Relaxed structures: PtSe2 on antimonene

In the stack, the two sheets are strained by up to about 3% to share a cell.

The stack (Pt9Sb14Se18), relaxed in r2SCAN+rVV10:
41
Lattice="10.9205 0 0 5.4602 9.4574 0 0 0 21.8795" pbc="T T F"
Sb 0 0.001 7.015
Sb 3.899 1.349 7.01
Sb 7.803 2.705 7.009
Sb 11.7 4.056 7.005
Sb 4.675 5.405 7.009
Sb 8.583 6.757 7.009
Sb 12.483 8.102 7.006
Sb 6.246 0.896 8.613
Sb 10.145 2.259 8.624
Sb 3.115 3.6 8.622
Sb 7.015 4.959 8.617
Sb 10.922 6.305 8.629
Sb 14.819 7.657 8.628
Sb 7.801 9.004 8.628
Se 2.13 1.226 12.194
Se 5.764 1.224 12.21
Se 9.405 1.216 12.199
Se 3.954 4.38 12.201
Se 7.597 4.367 12.207
Se 11.232 4.373 12.193
Se 5.772 7.524 12.193
Se 9.411 7.525 12.194
Se 13.045 7.525 12.194
Pt 0.311 0.169 13.548
Pt 3.947 0.168 13.553
Pt 7.59 0.168 13.554
Pt 2.13 3.322 13.551
Pt 5.77 3.323 13.559
Pt 9.413 3.321 13.554
Pt 3.951 6.477 13.551
Pt 7.591 6.476 13.551
Pt 11.23 6.474 13.55
Se 3.95 2.27 14.908
Se 7.592 2.271 14.908
Se 11.236 2.269 14.908
Se 5.77 5.428 14.908
Se 9.41 5.422 14.908
Se 13.052 5.426 14.908
Se 7.588 8.575 14.908
Se 11.227 8.575 14.908
Se 14.872 8.58 14.908
